Relaxed structures: Pt3Co on amorphous HfSiO4

The learned potential PET-MAD made the oxide and the electrode by melting and quenching. DFT then relaxed the atoms toward forces of 0.1 eV/Å.

A periodic stack of oxide and electrode (Co22Hf19O76Pt64Si19), relaxed in r2SCAN:
200
Lattice="10.5 0 0 0 10.5 0 0 0 27.9547" pbc="T T T"
O 10.37 7.654 0.004
Hf 8.611 5.966 0.183
O 1.624 9.874 0.3
O 10.134 2.783 0.407
O 4.522 8.397 0.495
O 7.171 4.695 0.569
Si 5.895 3.812 0.983
O 4.429 4.654 1.097
O 9.523 10.471 1.321
Hf 1.103 6.744 1.584
O 7.721 7.254 1.631
O 3.195 6.633 1.834
Hf 7.947 9.218 1.762
O 6.149 9.887 1.945
Si 1.904 9.976 1.901
O 9.901 5.736 1.978
Si 4.786 8.98 2.038
Hf 10 1.82 2.062
O 1.79 4.621 2.253
Si 3.35 5.073 2.323
O 0.987 8.717 2.438
O 3.43 9.804 2.367
O 1.368 0.899 2.515
O 6.085 3.273 2.477
O 8.226 1.891 2.914
O 5.124 7.824 3.105
O 8.879 8.572 3.529
Si 7.299 3.066 3.553
O 8.197 4.454 3.636
O 0.187 2.825 3.686
Hf 8.013 6.514 3.684
O 1.258 6.675 3.675
O 3.985 4.793 3.756
Hf 0.252 4.874 3.869
Hf 0.215 8.242 4.428
Hf 1.686 1.659 4.573
O 9.641 6.381 4.816
O 1.269 10.069 4.805
O 3.552 1.892 5.025
O 6.621 2.69 4.964
O 6.722 6.767 5.046
O 4.343 9.51 5.037
O 1.75 4.317 5.128
Hf 4.929 7.605 5.117
Si 3.241 4.973 5.249
O 3.314 6.561 5.501
Hf 5.076 2.479 6.165
O 0.857 1.359 6.319
O 4.188 4.238 6.301
O 0.249 8.731 6.464
Si 4.241 9.794 6.613
Si 1.06 10.209 6.563
O 5.152 0.578 7.024
O 2.659 9.962 7.053
O 4.926 8.413 7.164
Pt 7.91 7.011 8.521
Pt 7.991 4.332 8.553
Pt 10.263 8.282 8.575
Pt 7.902 9.675 8.61
Pt 0.02 0.434 8.716
Pt 7.953 1.748 8.691
Pt 10.305 5.697 8.712
Pt 0.024 3.109 8.836
Co 5.668 0.434 8.914
Pt 5.609 3.051 8.856
Pt 2.92 3.204 8.913
Co 5.704 8.336 8.943
Pt 3.048 0.516 8.999
Pt 5.625 5.722 8.957
Pt 1.54 7.123 10.346
Pt 4.086 7.156 10.541
Pt 1.556 4.544 10.695
Pt 1.539 9.678 10.666
Co 4.158 4.504 10.783
Co 4.144 9.672 10.814
Pt 4.262 1.847 10.881
Pt 1.491 1.876 10.853
Pt 9.422 7.126 10.861
Pt 9.379 9.72 10.896
Co 6.751 1.804 11.019
Pt 9.299 1.843 10.969
Pt 6.703 4.338 11.008
Pt 9.377 4.436 10.953
Pt 6.714 7.133 10.973
Pt 6.638 9.792 10.968
Pt 2.873 5.834 12.689
Pt 2.803 8.412 12.67
Pt 2.933 3.212 12.829
Pt 0.251 5.861 12.812
Co 0.217 8.427 12.816
Pt 2.893 0.543 12.853
Pt 0.187 0.552 12.901
Co 0.194 3.17 12.877
Pt 5.478 0.669 13.024
Pt 7.986 3.096 13.049
Co 5.443 3.17 12.967
Pt 5.442 5.692 12.957
Pt 8.086 5.747 13.017
Pt 8.15 8.376 13.013
Pt 8.052 0.499 13.079
Pt 5.431 8.44 13.091
Co 1.568 7.115 14.633
Pt 1.59 4.566 14.748
Co 9.486 7.054 14.733
Pt 1.627 9.679 14.731
Pt 1.519 1.874 14.828
Co 4.266 2.065 14.804
Co 4.203 4.475 14.773
Co 6.672 6.875 14.825
Co 4.185 6.98 14.756
Co 9.463 9.625 14.83
Pt 9.425 4.362 14.884
Co 6.545 1.233 15.226
Pt 9.106 1.718 15.21
Pt 6.56 3.712 15.226
Pt 4.354 9.948 15.206
Pt 7.031 9.284 15.3
Co 2.949 8.238 16.252
Co 2.968 3.17 16.399
Pt 0.248 8.351 16.433
Co 0.287 0.413 16.488
Co 5.5 5.729 16.482
Pt 8.127 5.867 16.485
Co 0.27 5.875 16.626
Pt 2.914 5.759 16.714
Pt 0.49 3.329 16.811
Pt 4.555 1.543 17.355
Pt 8.549 9.822 17.412
Pt 7.204 1.599 17.583
Pt 5.867 9.794 17.673
Co 3.324 9.815 17.795
Pt 2.016 1.401 17.956
Pt 6.911 4.099 17.96
Pt 4.457 7.557 18.049
Pt 4.389 4.113 18.095
Pt 7.022 7.487 18.081
Pt 9.7 1.714 18.347
Pt 1.891 7.583 18.392
Pt 9.47 4.495 18.494
Pt 9.697 7.231 18.496
Pt 0.433 9.832 18.698
O 9.06 7.826 20.488
Hf 7.334 6.631 20.632
O 5.367 6.387 20.752
O 0.219 9.92 20.919
O 8.22 4.896 20.968
O 2.061 2.001 21.571
Si 9.776 8.764 21.587
O 3.899 3.928 21.839
Hf 0.34 1.207 21.858
O 4.662 1.361 21.927
O 9.647 2.749 21.852
Si 9.209 4.29 22.102
Hf 4.155 5.834 22.123
O 2.338 6.553 22.136
Si 3.488 2.421 22.171
O 0.033 5.22 22.206
O 8.695 9.642 22.449
O 7.337 7.469 22.452
O 0.134 7.869 22.607
Si 0.885 6.45 22.819
Si 7.507 8.836 23.269
O 6.144 9.704 23.296
O 8.402 4.354 23.521
O 0.615 0.443 23.64
O 7.114 2.006 23.634
Hf 5.496 0.969 23.681
O 5.187 6.233 23.771
O 3.44 2.262 23.866
Si 7.543 3.342 24.438
O 1.016 6.259 24.423
O 3.512 4.672 24.752
O 8.019 8.704 24.82
O 6.131 4.008 24.904
Si 5.055 5.219 25.005
Si 2.861 3.227 25.077
Si 1.046 10.424 25.097
O 1.268 3.273 25.172
O 2.638 10.348 25.31
O 5.179 0.955 25.718
O 8.465 2.947 25.708
O 0.457 8.934 25.659
O 0.198 0.826 26.233
Hf 0.971 6.925 26.223
O 5.771 8.799 26.165
Si 7.333 8.443 26.271
Hf 10.232 3.214 26.444
O 2.911 7.787 26.417
O 3.451 2.775 26.512
O 5.096 5.771 26.507
Hf 4.004 9.582 26.62
O 7.689 6.939 26.725
O 10.027 5.216 26.791
Si 4.633 1.793 27.02
O 8.131 9.333 27.468
Hf 10.242 9.744 27.483
O 1.931 5.928 27.731
O 5.718 2.663 27.827
Hf 3.857 6.589 27.763
O 4.064 0.589 27.912

A periodic stack of oxide and electrode (Co22Hf19O76Pt64Si19), relaxed in r2SCAN:
200
Lattice="10.5 0 0 0 10.5 0 0 0 26.6218" pbc="T T T"
O 5.022 3.868 0.033
Si 3.429 4.229 0.133
O 7.035 5.435 0.11
Si 6.164 6.824 0.108
Si 6.638 3.861 0.238
O 3.061 8.475 0.194
O 2.967 5.799 0.282
Si 2.608 10.028 0.3
O 7.1 8.052 0.529
O 10.28 5.949 0.783
O 6.416 0.381 0.863
Si 10.091 10.267 1.01
O 3.688 0.438 1.068
Si 3.419 7.144 1.098
O 5.012 6.86 1.27
O 1.249 10.259 1.27
O 3.021 3.535 1.547
O 7.291 3.273 1.594
O 9.352 9.05 1.729
Si 5.087 0.504 1.868
O 9.756 1.082 1.894
Hf 7.41 9.208 2.069
O 0.108 3.248 2.372
O 2.692 7.409 2.491
Hf 0.014 5.205 2.601
O 5.292 9.561 2.646
O 5 1.674 2.932
Hf 8.613 2.597 2.875
Hf 0.959 1.273 3.14
Si 2.992 3.843 3.12
O 7.694 0.522 3.296
O 1.946 5.039 3.401
O 8.91 4.494 3.747
O 7.125 8.033 3.676
O 2.507 2.416 3.8
O 0.243 6.781 3.924
O 4.333 4.101 3.989
O 1.195 10.317 4.331
O 4.594 6.849 4.381
Hf 2.458 6.966 4.445
O 10.052 1.824 4.496
Hf 5.092 8.806 4.535
O 7.382 2.588 4.689
Si 7.242 0.937 4.799
Hf 4.383 2.038 4.884
O 3.211 8.83 5.029
O 5.743 0.42 5.137
Si 7.425 7.487 5.204
O 7.054 5.896 5.323
Si 10.262 6.997 5.476
O 8.927 7.89 5.582
Hf 8.387 4.329 5.802
Hf 4.893 5.305 5.761
O 8.333 0.422 5.877
O 3.151 0.923 5.964
Si 9.672 1.34 6.025
O 2.95 5.697 6.007
O 1.074 7.826 5.956
O 6.339 8.351 6.022
O 9.936 5.543 6.079
Hf 1.85 9.846 6.201
O 4.947 3.332 6.279
O 9.338 2.764 6.71
O 0.303 0.544 6.856
Pt 6.337 3.883 7.782
Pt 3.89 0.217 7.869
Pt 3.162 5.77 8.13
Pt 5.882 6.432 8.303
Pt 6.16 1.33 8.484
Pt 6.074 9.061 8.568
Pt 3.438 8.308 8.742
Co 0.248 0.152 8.779
Pt 8.52 2.658 8.769
Pt 8.321 5.309 8.813
Pt 8.553 7.881 8.83
Pt 0.73 8.211 8.792
Pt 0.492 5.405 8.87
Pt 8.377 10.489 9.005
Co 0.331 2.71 9.405
Pt 2.29 1.317 9.588
Pt 2.372 3.913 9.96
Co 4.615 10.187 10.196
Pt 4.546 2.488 10.407
Pt 4.732 5.224 10.352
Pt 2.219 6.625 10.634
Co 9.578 4.122 10.749
Co 4.92 7.771 10.651
Co 7.373 8.902 10.735
Pt 7.028 3.635 10.797
Pt 2.145 9.432 10.765
Pt 9.861 6.683 10.92
Pt 9.892 9.481 10.947
Pt 6.675 0.968 11.082
Pt 9.346 1.674 11.128
Pt 7.071 6.407 11.075
Pt 1.217 1.05 11.954
Pt 0.973 4.854 12.247
Co 2.663 2.993 12.287
Pt 3.796 0.72 12.401
Pt 5.766 9.289 12.419
Pt 3.618 5.25 12.707
Pt 3.37 8.035 12.705
Co 8.265 10.45 12.779
Pt 8.742 5.107 12.936
Pt 8.4 7.879 12.943
Pt 0.646 8.049 12.901
Co 7.981 2.614 13.021
Pt 6.16 4.511 13.091
Co 5.692 6.964 13.1
Pt 10.443 2.786 13.532
Pt 6.066 1.191 13.676
Co 4.326 2.992 13.933
Pt 10.404 0.086 13.969
Co 2.232 4.053 14.532
Pt 0.263 5.916 14.531
Pt 2.255 1.517 14.551
Pt 4.355 9.71 14.669
Co 7.223 6.396 14.809
Pt 7.026 9.23 14.834
Pt 2.824 6.599 14.881
Pt 1.851 9.126 15.022
Pt 8.317 1.248 15.159
Co 6.368 3.058 15.232
Pt 8.784 3.86 15.373
Pt 4.947 5.069 15.362
Co 5.21 7.552 15.448
Pt 9.604 8.501 15.363
Co 0.231 1.863 15.949
Co 5.814 0.75 16.154
Pt 3.587 2.84 16.427
Pt 9.071 6.128 16.646
Pt 0.757 4.267 16.683
Co 6.962 4.975 16.847
Co 7.213 7.644 16.846
Pt 3.214 0.165 16.876
Pt 1.011 7.05 16.984
Pt 3.354 8.045 17.195
Pt 0.554 10.092 17.153
Pt 7.968 10.088 17.223
Pt 3.068 5.42 17.34
Pt 7.141 2.534 17.53
Co 5.353 6.593 17.572
Pt 5.525 9.259 17.778
Pt 1.526 2.061 17.945
Co 9.058 3.981 17.868
Pt 9.488 1.546 18.089
Pt 5.135 4.134 18.193
Pt 9.455 8.198 18.171
Pt 4.967 1.419 18.384
Co 7.211 0.696 19.195
O 9.379 4.379 19.728
O 9.109 7.089 20.106
O 2.087 2.251 20.294
Hf 0.121 2.75 20.334
O 6.922 5.415 20.481
Si 8.513 5.533 20.469
O 10.126 0.898 20.767
O 7.48 0.686 21.193
O 3.681 4.164 21.25
O 5.861 2.754 21.494
Si 2.663 3.007 21.61
Si 9.673 7.249 21.687
Hf 5.53 4.72 21.773
Si 8.974 1.048 21.868
O 0.742 7.457 21.865
O 9.16 5.696 21.998
Si 6.217 1.337 22.101
O 9.017 2.694 22.11
O 1.197 3.697 22.091
O 5.038 0.275 22.262
O 8.808 8.311 22.522
O 2.998 2.077 22.921
O 4.427 6.048 22.945
O 6.383 7.752 23.071
O 1.736 9.842 23.103
O 9.323 0.235 23.177
O 6.786 4.597 23.34
O 7.007 1.641 23.538
Hf 1.814 7.774 23.493
Hf 3.554 0.21 23.599
O 3.81 8.434 23.738
Si 5.007 7.285 23.777
Si 7.774 8.186 23.79
Hf 8.181 3.471 23.859
Hf 1.167 3.77 24.161
O 1.311 5.941 24.325
Hf 0.306 0.059 24.449
O 0.347 2.04 24.477
O 7.416 9.524 24.625
O 9.755 4.495 24.709
O 8.42 7.081 24.782
O 0.468 8.294 24.869
O 4.896 0.526 25.051
O 5.367 6.985 25.333
Hf 6.734 0.675 25.384
O 2.248 0.106 25.471
O 2.609 3.638 25.519
Hf 10.14 6.42 25.481
O 7.297 2.866 25.702
O 9.658 10.494 26.123

A periodic stack of oxide and electrode (Co22Hf19O76Pt64Si19), relaxed in r2SCAN:
200
Lattice="10.5 0 0 0 10.5 0 0 0 26.3426" pbc="T T T"
O 6.381 1.301 -0.002
Hf 5.883 3.368 0.11
O 5.888 6.745 0.193
O 9.165 8.532 0.189
O 4.163 0.105 0.283
O 9.442 0.988 0.448
O 6.399 9.28 0.527
O 1.937 8.893 0.839
Si 5.638 0.154 0.938
O 4.317 4.73 0.911
Hf 2.457 0.5 1.266
O 9.246 6.285 1.328
Si 5.94 7.907 1.329
O 2.22 6.484 1.358
O 0.427 4.058 1.588
O 2.97 2.329 1.708
Hf 2.361 4.25 1.72
O 6.693 3.949 1.915
O 4.493 8.124 1.978
Si 9.586 1.041 2.072
O 7.1 7.631 2.382
O 5.668 0.423 2.506
O 0.694 0.788 2.497
Hf 9.238 4.422 2.505
Hf 8.93 8.247 2.484
O 8.819 10.197 2.541
O 9.067 2.43 2.684
Hf 2.611 7.904 2.766
O 2.922 9.989 3.098
O 0.604 8.216 3.34
Si 6.154 4.287 3.434
O 5.314 5.696 3.474
O 2.48 4.468 3.638
O 10.106 5.443 3.943
O 5.378 3.068 4.142
Hf 5.05 10.127 4.225
O 7.541 4.579 4.263
Hf 1.66 0.655 4.4
O 3.33 7.096 4.424
O 8.867 8.273 4.477
Si 4.927 6.79 4.641
O 5.54 8.291 4.625
O 1.247 2.478 4.819
Si 10.414 8.469 4.834
Si 2.105 3.844 5.09
O 3.542 0.739 5.152
O 0.454 9.91 5.353
Si 10.398 5.681 5.522
O 6.109 0.538 5.567
O 0.331 7.265 5.849
Hf 4.874 2.241 5.901
O 3.38 3.515 5.99
O 1.181 4.836 5.97
O 5.573 6.074 5.981
Hf 7.214 4.881 6.34
O 9.112 5.332 6.387
O 6.391 3.166 6.833
Pt 9.775 0.16 7.497
Pt 6.966 0.117 7.582
Pt 10.19 7.927 7.999
Pt 5.972 6.544 8.132
Pt 1.665 0.624 8.374
Pt 4.296 0.251 8.476
Co 6.001 2.265 8.505
Pt 3.302 2.613 8.846
Pt 0.58 3.03 8.778
Pt 8.498 2.101 8.917
Pt 7.828 4.763 9.161
Pt 2.427 5.054 9.277
Pt 10.311 5.589 9.35
Co 8.128 7.319 9.265
Pt 1.863 8.766 9.271
Pt 5.101 4.39 9.448
Pt 8.552 9.877 9.545
Pt 5.998 8.879 9.551
Pt 3.873 7.271 9.757
Co 10.063 8.01 10.357
Co 0.456 1.214 10.487
Pt 5.829 0.875 10.595
Co 9.448 3.54 10.69
Co 6.912 3.115 10.776
Pt 6.215 6.389 10.793
Co 1.596 3.419 11.001
Pt 3.766 9.697 11.035
Co 4.381 2.795 11.229
Pt 1.52 6.828 11.24
Co 8.672 6 11.344
Pt 8.39 1.133 11.552
Pt 3.692 5.316 11.633
Pt 7.9 8.448 11.613
Pt 0.95 9.603 11.602
Pt 2.541 1.326 12.129
Co 5.483 8.32 12.277
Co 5.757 4.311 12.479
Pt 0.075 4.945 12.478
Pt 10.472 2.239 12.711
Co 6.33 1.997 12.773
Pt 8.165 3.935 12.897
Pt 10.007 7.54 13
Pt 3.203 7.753 13.044
Pt 2.311 3.919 13.337
Pt 6.955 6.444 13.3
Pt 7.062 10.162 13.374
Pt 9.777 10.196 13.564
Pt 4.474 10.314 13.636
Pt 4.303 2.42 14.017
Pt 1.907 9.916 14.038
Pt 4.312 5.563 14.197
Pt 1.387 6.167 14.516
Pt 8.3 1.732 14.589
Co 6.414 3.53 14.63
Pt 1.597 1.845 14.825
Co 10.386 3.689 14.837
Pt 9.08 5.742 14.861
Pt 5.366 8.068 14.88
Pt 8.101 8.258 15.085
Co 2.801 8.031 15.539
Pt 0.255 8.361 15.505
Pt 6.436 5.729 15.995
Co 4.534 3.969 16.07
Pt 6.863 10.399 16.066
Pt 2.012 4.134 16.21
Co 9.508 10.475 16.209
Pt 8.206 3.705 16.357
Pt 4.255 9.993 16.395
Pt 1.587 10.45 16.731
Pt 3.439 1.911 16.764
Pt 10.457 2.263 16.901
Pt 3.873 6.147 16.913
Co 9.324 6.977 16.993
Pt 6.032 2.323 17.075
Pt 1.242 6.383 17.387
Pt 5.728 8.084 17.677
Pt 8.195 1.271 18.012
Pt 2.873 8.365 17.959
Co 0.275 8.553 17.962
Pt 8.233 8.968 18.013
Co 5.549 4.565 18.084
Pt 9.799 4.794 18.068
Co 5.902 0.111 18.27
Pt 7.512 6.231 18.367
Pt 10.399 0.238 18.759
Co 7.672 3.574 18.768
Si 3.804 2.139 18.947
O 4.465 3.613 19.441
O 2.387 1.981 19.744
O 4.808 1.138 19.984
O 3.398 9.041 20.098
O 7.338 3.093 20.611
O 2.074 6.586 20.802
O 4.711 6.819 20.931
Si 3.307 7.629 20.881
Hf 5.412 3.032 21.149
O 10.168 2.246 21.268
Hf 1.567 2.212 21.491
Hf 3.983 10.397 21.547
O 8.254 0.124 21.832
O 1.926 0.24 22.049
Hf 8.391 2.08 22.028
O 1.893 4.16 22.031
O 5.809 9.67 22.019
Si 1.5 5.725 22.065
O 6.899 5.788 22.103
O 3.762 2.243 22.192
O 4.707 4.613 22.322
Si 5.368 6.141 22.256
O 10.46 6.054 22.275
O 3.151 8.348 22.387
Si 7.356 9.495 22.541
O 8.096 8.081 22.606
O 6.284 1.927 22.732
Hf 8.629 6.191 22.993
O 8.652 3.966 23.254
O 2.456 6.073 23.389
O 4.893 7.035 23.554
O 3.931 0.009 23.701
O 1.671 2.198 23.719
Hf 3.5 3.695 23.765
Si 3.297 7.443 23.816
Hf 1.821 10.449 24.03
O 8.598 1.646 24.206
O 7.175 9.937 24.185
Hf 5.6 0.849 24.251
O 10.434 9.974 24.282
Si 8.779 3.198 24.683
O 2.335 8.507 24.696
O 4.608 2.45 24.934
O 5.072 4.802 24.946
O 8.713 6.368 24.948
Si 1.222 2.677 25.238
O 10.263 3.318 25.316
Hf 8.889 10.277 25.367
O 2.303 3.834 25.543
O 3.408 6.783 25.581
O 7.642 3.683 25.71
O 0.603 6.899 25.76
O 1.537 1.168 25.863
Si 4.645 5.837 26.108
Si 9.54 6.95 26.194
Si 1.998 7.515 26.303

A periodic stack of oxide and electrode (Co22Hf19O76Pt64Si19), relaxed in r2SCAN:
200
Lattice="10.5 0 0 0 10.5 0 0 0 27.3886" pbc="T T T"
O 8.995 3.449 0.06
O 3.626 9.96 0.054
Si 8.684 8.847 0.21
O 1.65 3.011 0.418
O 8.296 10.421 0.519
O 5.418 7.726 0.582
Hf 7.262 4.148 0.655
O 1.039 0.253 1.021
O 4.122 1.769 1.063
Hf 10.382 4.28 1.146
O 2.416 7.842 1.128
O 8.53 7.969 1.537
O 6.918 2.159 1.564
Si 7.406 0.58 1.681
Hf 4.562 8.946 1.836
Hf 2.013 1.674 1.912
O 8.547 5.044 1.921
O 5.493 4.378 1.977
O 5.983 10.353 2.011
O 0.45 6.145 2.225
Si 1.796 7.067 2.449
O 0.295 2.748 2.551
Hf 5.144 2.509 2.807
O 3.137 10.146 2.759
O 8.344 0.513 3.04
O 3.073 6.247 3.042
Hf 8.888 6.728 3.043
O 3.184 2.821 3.239
O 1.206 8.39 3.309
Hf 5.026 5.801 3.537
O 5.12 7.961 3.47
O 6.981 6.385 3.775
Si 2.039 9.69 3.881
O 1.413 0.76 4
O 8.453 8.513 4.149
Hf 10.105 2.06 4.345
O 8.396 3.004 4.44
O 5.826 3.831 4.37
Si 8.39 10.105 4.412
O 4.793 1.38 4.582
O 9.555 5.916 4.76
O 9.551 0.341 5.224
Hf 2.896 2.17 5.222
Hf 6.553 7.964 5.168
O 6.963 10.085 5.197
Si 7.11 3.447 5.31
O 2.601 9.222 5.298
O 0.91 3.011 5.514
O 4.847 6.42 5.543
O 1.93 6.423 5.854
O 3.282 3.908 5.995
O 7.548 4.717 6.196
Si 8.764 5.821 6.154
Hf 5.411 0.498 6.344
O 6.714 2.197 6.298
O 5.104 8.949 6.279
Hf 3.351 7.714 6.353
O 7.944 7.202 6.489
Hf 1.446 4.752 6.65
O 3.481 1.04 6.769
O 9.953 5.229 7.13
Pt 4.521 5.012 7.337
Pt 7.741 2.169 8.159
Pt 8.899 8.793 8.398
Pt 1.036 8.346 8.511
Pt 2.896 0.824 8.841
Pt 9.87 4.039 8.911
Pt 3.608 8.619 8.882
Pt 0.193 0.32 9.005
Pt 2.115 3.519 9.045
Pt 7.167 4.486 9.025
Pt 2.661 6.091 9.048
Pt 5.652 0.982 9.122
Pt 5.406 6.476 9.231
Pt 6.283 8.964 9.169
Pt 4.733 3.618 9.529
Co 8.269 0.327 9.591
Pt 8.095 6.756 9.725
Pt 0.186 6.324 10.07
Pt 0.414 2.344 10.729
Pt 8.227 2.638 10.659
Pt 9.89 9.08 10.855
Co 1.681 0.076 11.02
Pt 2.035 8.13 11.005
Pt 4.304 10.125 11.018
Pt 3.139 2.137 11.271
Pt 3.976 6.301 11.545
Pt 6.43 4.739 11.606
Pt 6.921 10.044 11.573
Pt 5.828 2.126 11.667
Pt 1.969 4.492 11.715
Pt 6.373 7.448 11.662
Co 9.152 0.716 11.826
Pt 9.697 4.603 11.821
Pt 8.86 7.091 12.309
Co 4.242 3.931 12.726
Pt 0.895 6.63 12.925
Co 0.802 9.232 12.946
Pt 2.97 0.114 13.216
Pt 0.62 1.256 13.187
Co 3 8.014 13.288
Pt 8.707 2.669 13.358
Co 5.49 5.966 13.518
Pt 5.22 9.014 13.455
Pt 8.817 9.471 13.555
Co 7.915 5.281 13.752
Co 3.147 5.704 13.764
Pt 6.811 0.831 13.864
Co 6.316 3.565 13.861
Pt 2.169 3.367 14.153
Pt 4.423 1.991 14.34
Pt 10.377 4.637 14.468
Co 7.116 7.533 14.506
Pt 9.622 7.224 14.865
Co 1.756 7.111 15.233
Co 4.438 7.124 15.207
Pt 0.455 9.668 15.378
Co 2.143 1.091 15.488
Pt 10.24 2.072 15.484
Pt 3.157 9.28 15.477
Co 8.323 3.816 15.58
Pt 6.31 5.391 15.737
Pt 8.422 0.146 15.874
Pt 5.993 9.451 15.923
Pt 6.464 2.277 16.059
Pt 3.193 5.162 16.163
Co 4.327 0.704 16.45
Co 0.722 5.332 16.609
Co 8.148 8.262 16.55
Co 4.208 2.991 16.767
Pt 1.752 3.149 16.905
Pt 8.685 5.84 17.06
Pt 0.288 7.59 17.333
Pt 2.969 7.43 17.487
Pt 5.676 7.314 17.608
Pt 9.712 3.547 17.705
Co 1.647 9.63 17.7
Co 7.294 3.813 17.789
Pt 0.318 1.201 18.047
Pt 5.178 4.8 18.07
Pt 8.149 1.459 18.188
Pt 4.223 9.559 18.286
Pt 9.468 9.565 18.284
Pt 2.862 1.273 18.351
Pt 5.503 1.573 18.48
Pt 6.833 9.603 18.457
Co 8.164 7.478 18.703
O 0.122 4.899 20.301
O 8.422 6.868 20.57
O 8.094 4.221 20.693
O 7.142 9.681 20.701
O 2.615 3.564 20.768
Si 9.175 5.408 20.895
O 5.028 0.808 21.324
Si 1.387 4.488 21.293
O 5.634 3.679 21.422
O 7.502 1.766 21.49
Si 6.582 0.435 21.586
Si 7.195 3.349 21.721
Hf 4.096 2.558 21.758
O 1.942 5.907 21.86
Hf 7.495 8.148 22.004
O 9.46 5.55 22.458
O 0.78 3.641 22.576
O 5.873 7.331 22.703
O 1.84 8.421 22.714
O 2.184 1.457 23.033
Si 1.959 6.874 23.147
O 6.874 10.164 23.053
O 7.589 3.709 23.255
O 8.848 7.853 23.391
O 3.287 3.65 23.466
O 5.263 2.058 23.617
Si 1.786 2.945 23.617
Hf 2.35 10.036 23.698
Si 9.54 6.427 23.795
O 3.446 6.67 23.855
Si 5.059 6.761 23.994
O 0.647 6.541 24.124
O 4.217 9.754 24.054
O 5.707 5.22 24.205
Hf 5.661 0.375 24.571
Si 7.258 4.567 24.585
O 8.492 5.613 24.8
O 1.305 3.086 25.139
Hf 4.615 3.46 25.067
O 5.486 7.5 25.349
O 1.637 9.838 25.404
O 6.645 3.55 25.735
O 3.957 1.669 25.797
O 3.326 4.389 26.202
Si 1.79 3.951 26.471
O 7.597 8.318 26.499
O 5.903 0.439 26.564
Si 6.348 7.308 26.742
O 0.769 5.105 26.908
O 6.817 5.789 26.986
O 10.171 8.684 27.029
Si 4.42 0.831 27.138
Hf 1.52 9.268 27.31
